Relaxed surfaces of Sc6Ta2C7 (Fm-3m)

Miller indices refer to the conventional cell with roughly a = 9.0 Å. A slab's termination, or an adsorbate's site, needn't be the most stable one. Unless it was free, the lattice is the bulk crystal's, which may come from another functional.

A (100) slab (21 C, 18 Sc and 6 Ta atoms, net moment 1.2 μB), relaxed in LDA with the first 15 atoms held:
45
Lattice="6.374 0 0 0 6.374 0 0 0 26.2513" pbc="T T F"
Ta 3.187 0 12.041
C 1.593 1.593 12.041
C 4.78 1.593 12.041
Ta 0 3.187 12.041
Sc 3.187 3.187 11.957
C 1.593 4.78 12.041
C 4.78 4.78 12.041
Sc 0 0 12.124
C 0 0 14.294
C 3.187 0 14.294
Sc 1.534 1.534 14.294
Sc 4.84 1.534 14.294
C 0 3.187 14.294
Sc 1.534 4.84 14.294
Sc 4.84 4.84 14.294
Sc 0 0 7.154
C 1.571 1.571 7.505
C 4.803 1.571 7.505
Sc 3.187 3.187 7.465
C 1.571 4.803 7.505
C 4.803 4.803 7.505
Ta 3.187 0 7.718
Ta 0 3.187 7.718
C 3.187 0 9.744
C 0 3.187 9.744
Sc 1.665 1.665 9.788
Sc 4.709 1.665 9.788
C 3.187 3.187 9.763
Sc 1.665 4.709 9.788
Sc 4.709 4.709 9.788
Sc 0 0 16.463
Ta 3.187 0 16.56
C 1.593 1.593 16.564
C 4.781 1.593 16.564
Ta 0 3.187 16.56
Sc 3.187 3.187 16.624
C 1.593 4.781 16.564
C 4.781 4.781 16.564
C 3.187 0 18.71
C 0 3.187 18.71
Sc 1.673 1.673 18.794
Sc 4.701 1.673 18.794
C 3.187 3.187 18.838
Sc 1.673 4.701 18.794
Sc 4.701 4.701 18.794

A (110) slab (28 C, 24 Sc and 8 Ta atoms, net moment 1.7 μB), relaxed in LDA with the first 22 atoms held:
60
Lattice="6.374 0 0 0 9.0142 0 0 0 27.648" pbc="T T F"
C 0 0 12.29
C 3.187 0 12.29
Sc 3.187 2.17 12.29
Ta 0 2.254 12.29
C 0 4.507 12.29
Ta 0 6.761 12.29
Sc 3.187 6.844 12.29
Sc 1.653 0 13.824
Sc 4.721 0 13.824
C 1.593 2.254 13.883
C 4.78 2.254 13.883
Sc 1.534 4.507 13.942
Sc 4.84 4.507 13.942
C 1.593 6.761 13.883
C 4.78 6.761 13.883
C 3.187 0 15.477
Sc 0 2.337 15.477
Ta 3.187 2.254 15.477
C 0 4.507 15.477
C 3.187 4.507 15.477
Sc 0 6.677 15.477
Ta 3.187 6.761 15.477
C 2.968 2.713 7.103
C 2.968 6.301 7.103
Sc 2.485 0 7.316
C 1.768 2.194 7.394
C 1.768 6.82 7.394
Sc 1.589 4.507 7.488
Sc 4.425 4.507 7.48
C 6.268 4.507 8.772
Sc 0.052 2.294 8.993
Sc 0.052 6.721 8.993
C 3.266 0 9.153
C 3.119 4.507 9.176
Ta 3.164 2.253 9.333
Ta 3.164 6.761 9.333
C 1.572 2.255 10.648
C 4.784 2.252 10.626
Sc 1.476 4.507 10.618
Sc 4.844 4.507 10.582
C 1.572 6.759 10.648
C 4.784 6.762 10.626
Sc 1.64 0 10.763
Sc 4.751 0 10.771
Sc 1.545 4.507 17.01
Sc 4.827 4.507 16.99
Sc 4.731 0 17.096
C 4.79 2.26 17.138
C 4.79 6.754 17.138
Sc 1.685 0 17.22
C 1.587 2.256 17.18
C 1.587 6.758 17.18
Ta 6.337 2.286 18.437
Ta 6.337 6.728 18.437
C 6.372 4.507 18.647
C 0.009 0 18.692
Sc 3.213 2.112 18.685
Sc 3.213 6.902 18.685
C 3.337 0 18.859
Sc 4.953 0 20.165

A (311) slab (28 C, 24 Sc and 8 Ta atoms, net moment 0.2 μB), relaxed in LDA with the first 23 atoms held:
60
Lattice="6.374 0 0 -3.187 10.5701 0 0 0 25.1677" pbc="T T F"
Ta 0 7.687 10.847
Sc 3.187 7.723 10.772
Sc 1.534 2.456 10.873
Sc 4.84 2.456 10.873
C 0 3.844 11.527
C 3.187 3.844 11.527
C -1.593 9.129 11.527
C 1.593 9.129 11.527
Ta 0 0 12.206
Sc -1.534 5.232 12.181
Sc 1.534 5.232 12.181
Sc 0 10.534 12.282
C 1.593 1.441 12.886
C 4.78 1.441 12.886
C 0 6.726 12.886
Sc 0 2.918 13.49
Ta 3.187 2.883 13.565
Sc -1.534 8.221 13.59
Sc 1.534 8.221 13.59
C 1.593 4.324 14.245
C 4.78 4.324 14.245
C 0 9.609 14.245
C 3.187 9.609 14.245
Sc 3.187 3.717 7.137
C 3.187 5.685 7.609
Sc -1.681 7.23 8.158
Sc 1.681 7.23 8.158
Ta 0 1.778 8.405
C 2.437 1.915 8.522
C 3.937 1.915 8.522
C 1.698 3.158 8.724
C 4.676 3.158 8.724
C 3.187 8.699 8.698
C 0 8.535 8.824
Sc -1.595 9.984 9.409
Sc 1.595 9.984 9.409
Sc 0 4.673 9.505
Ta 3.187 4.957 9.644
C 0 0.931 10.142
C -1.589 6.231 10.142
C 1.589 6.231 10.142
Sc 1.629 0.467 14.868
Sc 4.745 0.467 14.868
Ta 0 5.747 14.865
Sc 3.187 5.736 14.979
C 3.187 1.896 15.71
C -1.634 7.241 15.665
C 1.634 7.241 15.665
Ta 3.187 8.689 16.068
Sc 0 8.653 16.186
Sc 1.618 3.453 16.315
Sc 4.756 3.453 16.315
C 0 4.916 16.93
C -1.577 10.105 17.005
C 1.577 10.105 17.005
C 3.187 4.85 17.067
Ta 3.187 0.768 17.38
Sc -1.607 6.145 17.542
Sc 1.607 6.145 17.542
Sc 0 0.667 17.794
